Relaxed structures from a DFT study of one Mg atom on free-standing monolayer 1H-TaS2 with two S vacancies, one in each face and as close as they can be

They can include metastable forms and reference structures, such as a clean host or a free molecule. Learned potentials proposed many of the starting structures, and made any amorphous part.

A slab (MgS30Ta16), relaxed in rev-vdW-DF2:
47
Lattice="13.3021 0 0 -6.6511 11.52 0 0 0 17" pbc="T T F"
S 1.646 2.839 6.542
S 5.015 8.676 6.543
S 3.277 0.025 6.57
S 6.649 0.013 6.562
S 10.063 0.036 6.6
S 11.651 2.786 6.599
S 4.978 2.876 6.587
S 8.337 2.867 6.605
S -0.004 5.759 6.582
S 3.323 5.761 6.551
S 6.65 5.77 6.59
S 9.964 5.754 6.563
S -1.667 8.643 6.584
S 1.661 8.645 6.58
S 8.266 8.67 6.569
Ta 1.566 0.938 8.045
Ta 6.621 9.694 8.046
Ta 5.013 0.956 8.139
Ta -0.008 3.805 8.131
Ta 6.657 3.834 8.148
Ta 3.324 3.864 8.126
Ta -1.685 6.7 8.137
Ta 1.684 6.71 8.135
Ta 4.965 6.71 8.126
Ta 8.331 6.704 8.139
Ta -3.355 9.615 8.113
Ta 0.009 9.629 8.138
Ta 3.35 9.621 8.131
Ta 8.294 0.936 8.153
Ta 11.768 0.885 8.152
Ta 9.989 3.867 8.152
S 3.249 0.009 9.707
S 6.642 0.007 9.73
S 10.063 0.013 9.697
S 1.632 2.795 9.666
S 11.671 2.798 9.697
S 4.962 2.878 9.697
S 8.335 2.868 9.704
S -0.001 5.755 9.689
S 3.327 5.758 9.714
S 6.64 5.783 9.694
S 9.966 5.763 9.73
S 1.666 8.643 9.691
S -1.681 8.651 9.678
S 5.045 8.709 9.667
S 8.267 8.702 9.709
Mg -5.78 11.019 10.458

A slab (MgS30Ta16), relaxed in rev-vdW-DF2:
47
Lattice="13.3021 0 0 -6.6511 11.52 0 0 0 17" pbc="T T F"
S -1.628 2.83 6.538
S -3.306 5.761 6.541
S -5.003 8.681 6.539
S 3.251 0.03 6.594
S 6.66 0.009 6.557
S 10.039 0.025 6.571
S 1.667 2.788 6.597
S 4.977 2.859 6.595
S 8.335 2.875 6.59
S 3.349 5.746 6.563
S 0.029 5.755 6.575
S 6.668 5.768 6.585
S -1.639 8.641 6.576
S 1.688 8.638 6.577
S 5.05 8.659 6.577
Ta 11.752 0.933 8.046
Ta 6.692 9.694 8.047
Ta 1.558 0.888 8.145
Ta 5.025 0.936 8.148
Ta 8.306 0.944 8.135
Ta 0.019 3.805 8.128
Ta 6.654 3.834 8.141
Ta 10.005 3.861 8.118
Ta -1.658 6.697 8.127
Ta 1.704 6.707 8.136
Ta 4.986 6.688 8.141
Ta 8.357 6.71 8.118
Ta -3.323 9.611 8.124
Ta 0.029 9.624 8.133
Ta 3.371 9.615 8.115
Ta 3.345 3.864 8.152
S 3.253 0.007 9.691
S 6.668 0.002 9.726
S 10.064 0.007 9.708
S 1.642 2.797 9.694
S 11.684 2.79 9.664
S 4.981 2.859 9.706
S 8.352 2.877 9.683
S -3.312 5.756 9.707
S 0.02 5.752 9.687
S 3.344 5.756 9.729
S 6.682 5.779 9.691
S -1.648 8.639 9.68
S 1.696 8.645 9.685
S 5.048 8.696 9.708
S 8.268 8.706 9.659
Mg 5.782 11.01 10.462

A slab (MgS30Ta16, net moment 0.4 μB), relaxed in rev-vdW-DF2:
47
Lattice="13.3021 0 0 -6.6511 11.52 0 0 0 17" pbc="T T F"
S -3.375 11.512 6.545
S 3.379 11.498 6.541
S 1.657 2.822 6.589
S 11.648 2.802 6.558
S 4.976 2.861 6.588
S 8.311 2.86 6.63
S 0.016 5.728 6.58
S 3.332 5.743 6.583
S 9.951 5.739 6.604
S 6.646 5.767 6.611
S -1.673 8.617 6.61
S 1.68 8.608 6.573
S 5.05 8.679 6.618
S 8.229 8.678 6.599
S -0.013 11.5 6.585
Ta 1.592 0.876 8.048
Ta 4.982 0.945 8.134
Ta 8.339 0.899 8.142
Ta 11.661 0.898 8.068
Ta -0.028 3.792 8.132
Ta -1.642 6.651 8.149
Ta -3.378 9.597 8.134
Ta 0.052 9.575 8.145
Ta 3.336 9.6 8.15
Ta 3.344 3.847 8.154
Ta 6.618 3.835 8.164
Ta 10.026 3.805 8.158
Ta 1.673 6.702 8.154
Ta 4.962 6.69 8.171
Ta 8.311 6.712 8.167
Ta 6.646 9.717 8.161
S 3.226 0 9.674
S 1.625 2.795 9.712
S 4.966 2.84 9.722
S 8.314 2.847 9.69
S 0.013 5.716 9.715
S 3.321 5.737 9.744
S 9.961 5.738 9.718
S 6.648 5.767 9.73
S -1.68 8.626 9.677
S 1.677 8.614 9.728
S 5.033 8.694 9.712
S 8.253 8.696 9.715
S -0.017 11.505 9.703
S 3.413 11.509 9.705
S 11.67 2.798 9.753
Mg 0.005 0.976 10.459

A slab (MgS30Ta16), relaxed in rev-vdW-DF2:
47
Lattice="13.3021 0 0 -6.6511 11.52 0 0 0 17" pbc="T T F"
S -3.521 10.865 6.146
S 8.042 8.563 7.104
S -1.517 8.563 7.154
S 4.857 8.595 7.229
S 9.822 0.009 7.276
S 9.931 5.686 7.305
S 1.622 8.611 7.337
S -1.588 2.813 7.376
S 8.27 2.881 7.432
S 0 5.697 7.359
S 3.297 5.661 7.406
S 6.598 5.712 7.368
Ta 3.316 1.111 7.543
S 1.646 2.712 7.513
S 6.471 0.083 7.57
S 4.953 2.865 7.586
Ta -3.382 9.501 8.327
Ta 6.424 9.537 8.741
Ta 11.369 0.906 8.831
Ta -1.722 6.697 8.826
Ta 8.303 6.755 8.824
Ta 9.969 3.805 8.926
Ta 1.646 6.706 8.936
Ta 4.962 6.726 8.912
Ta 0.027 9.593 8.911
Ta 3.269 9.588 8.884
Ta 8.308 0.997 9.022
Ta -0.012 3.892 9.03
Ta 6.686 3.907 9.04
Ta 3.251 3.968 9.148
Ta 5.322 1.261 9.549
S 3.243 0.044 9.701
Mg 0.83 0.8 10.089
S -1.85 8.751 10.23
S -5.015 8.9 10.176
S 9.942 5.813 10.42
S 5.003 8.72 10.443
S 11.689 2.753 10.503
S -0.092 5.85 10.49
S 6.684 5.907 10.489
S 1.639 8.628 10.487
S 3.347 11.49 10.534
S 8.368 2.925 10.573
S 3.32 5.893 10.581
S 1.596 3.026 10.727
S 0.137 11.372 10.727
S 4.991 3.156 10.854

A slab (MgS30Ta16), relaxed in rev-vdW-DF2:
47
Lattice="13.3021 0 0 -6.6511 11.52 0 0 0 17" pbc="T T F"
S -3.879 11.185 6.337
Mg 0.264 0.657 6.696
S 1.673 3.078 6.891
S 8.121 8.554 7.007
S -1.541 2.696 7.112
S 9.945 5.663 7.107
S -0.008 5.779 7.092
S 3.36 5.79 7.143
S -1.602 8.665 7.052
S 4.903 8.659 7.088
S 6.607 5.686 7.171
S 1.633 8.658 7.178
S 3.252 11.491 7.19
S 8.254 2.813 7.251
S 6.515 0.067 7.504
S 4.821 2.613 7.49
Ta 2.868 1.248 7.985
Ta -3.418 9.529 8.376
Ta 0.046 3.848 8.637
Ta -1.709 6.686 8.63
Ta 6.481 9.545 8.619
Ta 9.986 3.779 8.71
Ta 1.629 6.708 8.709
Ta 5.023 6.74 8.726
Ta 8.319 6.713 8.656
Ta 11.46 0.845 8.785
Ta 6.622 3.857 8.827
Ta 3.301 4.099 8.832
Ta 0.043 9.556 8.804
Ta 3.301 9.572 8.767
Ta 8.371 0.96 8.881
Ta 5.371 1.171 9.52
S -3.27 11.452 9.921
S 1.708 2.615 9.957
S -1.798 8.651 10.142
S -5.029 8.785 10.105
S -1.546 2.782 10.235
S -0.047 5.732 10.223
S 9.971 5.737 10.216
S 6.695 5.836 10.297
S 1.664 8.569 10.338
S 5.041 8.678 10.304
S 8.365 2.923 10.361
S 3.319 5.887 10.377
S 3.382 11.471 10.44
S 0.237 11.318 10.642
S 5.01 3.171 10.663
